Relaxed surfaces of CoPt2Sn3Te3 (Pca21)

Miller indices refer to the conventional cell with roughly a = 19.9 Å, b = 6.5 Å, c = 12.6 Å. A slab's termination, or an adsorbate's site, needn't be the most stable one. Unless it was free, the lattice is the bulk crystal's, which may come from another functional.

A (001) slab with CO added as an adsorbate (CCo8OPt16Sn24Te24), relaxed in r2SCAN with the first 36 atoms held:
74
Lattice="6.5029 0 0 0 19.7405 0 0 0 25.411" pbc="T T F"
Te 4.07 9.626 5.882
Te 2.432 19.496 5.882
Te 4.085 3.183 5.993
Te 2.581 6.299 6.001
Te 2.418 13.054 5.993
Te 3.922 16.169 6.001
Pt 1.664 2.171 6.678
Pt 1.693 8.704 6.709
Pt 4.838 12.041 6.678
Pt 4.81 18.574 6.709
Co 4.796 5.438 6.781
Co 1.707 15.308 6.781
Sn 5.769 1.228 7.305
Sn 0.634 4.559 7.319
Sn 5.786 7.756 7.341
Sn 0.733 11.099 7.305
Sn 5.868 14.429 7.319
Sn 0.717 17.627 7.341
Sn 3.964 5.383 9.033
Sn 2.539 15.253 9.033
Sn 2.576 2.079 9.075
Sn 2.67 8.585 9.113
Sn 3.927 11.949 9.075
Sn 3.833 18.455 9.113
Pt 4.888 1.08 9.876
Pt 1.614 4.399 9.896
Co 4.913 7.651 9.914
Pt 1.615 10.95 9.876
Pt 4.889 14.269 9.896
Co 1.59 17.521 9.914
Te 0.869 0.183 10.46
Te 0.738 6.903 10.475
Te 5.633 10.054 10.46
Te 5.765 16.773 10.475
Te 5.653 3.601 10.662
Te 0.85 13.472 10.662
Te 4.107 0.3 12.336
Te 4.109 6.772 12.275
Te 2.395 10.172 12.349
Te 2.382 16.652 12.285
Te 2.516 3.652 12.402
Te 3.989 13.529 12.401
Pt 1.685 1.153 12.947
Pt 4.825 11.024 12.945
Co 4.827 4.401 12.999
Pt 1.654 7.676 12.959
Pt 4.846 17.56 12.979
Co 1.672 14.272 13.053
Sn 5.821 8.682 13.647
Sn 5.883 2.16 13.666
Sn 0.554 5.379 13.689
Sn 0.622 12.003 13.721
Sn 5.93 15.259 13.707
Sn 0.678 18.571 13.675
Sn 2.636 1.452 15.527
Sn 3.953 4.677 15.506
Sn 2.531 7.968 15.524
Sn 3.899 11.31 15.497
Sn 2.531 14.685 15.454
Sn 3.97 17.876 15.548
Co 4.99 2.38 15.899
Pt 1.551 5.613 16.103
Pt 4.912 8.938 16.066
Co 1.614 12.362 16.079
Pt 4.939 15.508 16.13
Pt 1.569 18.827 16.094
Te 5.665 0.134 16.735
Te 0.804 9.968 16.656
Te 0.68 3.216 16.769
Te 5.759 13.097 16.79
Te 5.692 6.556 16.906
Te 0.795 16.443 16.944
C 2.227 12.744 17.642
O 2.586 12.957 18.715

A (001) slab with CO added as an adsorbate (CCo8OPt16Sn24Te24), relaxed in r2SCAN with the first 36 atoms held:
74
Lattice="6.5029 0 0 0 19.7405 0 0 0 25.411" pbc="T T F"
Te 5.687 6.354 5.929
Te 0.816 16.225 5.929
Te 0.664 3.024 6.022
Te 5.839 12.894 6.022
Te 0.845 9.765 6.068
Te 5.658 19.635 6.068
Pt 1.566 5.423 6.741
Pt 4.937 15.294 6.741
Co 4.96 2.166 6.819
Pt 4.923 8.757 6.752
Co 1.543 12.036 6.819
Pt 1.579 18.627 6.752
Sn 2.613 1.288 7.336
Sn 3.89 11.158 7.336
Sn 3.974 4.487 7.405
Sn 2.527 7.804 7.374
Sn 2.529 14.357 7.405
Sn 3.976 17.674 7.374
Sn 5.817 2.131 9.07
Sn 0.576 5.31 9.138
Sn 0.686 12.002 9.07
Sn 5.927 15.18 9.138
Sn 5.799 8.619 9.154
Sn 0.703 18.49 9.154
Pt 1.637 1.109 9.926
Co 4.842 4.385 9.945
Pt 4.866 10.979 9.926
Co 1.66 14.255 9.945
Pt 1.633 7.642 9.954
Pt 4.87 17.512 9.954
Te 2.513 3.631 10.517
Te 3.99 13.501 10.517
Te 4.102 0.293 10.559
Te 2.401 10.163 10.559
Te 4.12 6.783 10.662
Te 2.383 16.653 10.662
Te 5.644 3.588 12.228
Te 0.858 13.464 12.247
Te 0.857 0.172 12.491
Te 0.742 6.926 12.451
Te 5.654 10.034 12.483
Te 5.757 16.804 12.459
Pt 1.561 4.431 12.969
Pt 1.599 10.973 13.044
Pt 4.929 14.304 12.97
Pt 4.903 1.116 13.06
Co 4.93 7.661 13.053
Co 1.571 17.531 13.124
Sn 2.583 2.139 13.746
Sn 3.893 5.399 13.686
Sn 2.697 8.655 13.742
Sn 3.917 11.993 13.723
Sn 2.601 15.246 13.752
Sn 3.818 18.533 13.765
Sn 0.611 4.725 15.537
Sn 5.863 14.581 15.51
Sn 0.717 17.969 15.529
Sn 5.778 1.431 15.616
Sn 5.808 7.964 15.572
Sn 0.734 11.267 15.599
Co 4.766 5.664 15.919
Pt 4.852 12.224 16.138
Co 1.639 15.64 16.102
Pt 1.678 2.378 16.167
Pt 1.709 8.899 16.157
Pt 4.81 18.797 16.184
Te 2.464 13.258 16.744
Te 4.086 3.436 16.796
Te 2.568 6.492 16.786
Te 3.998 16.373 16.803
Te 4.069 9.835 16.973
Te 2.455 19.728 17.012
C 1.027 16.007 17.671
O 0.675 16.215 18.746
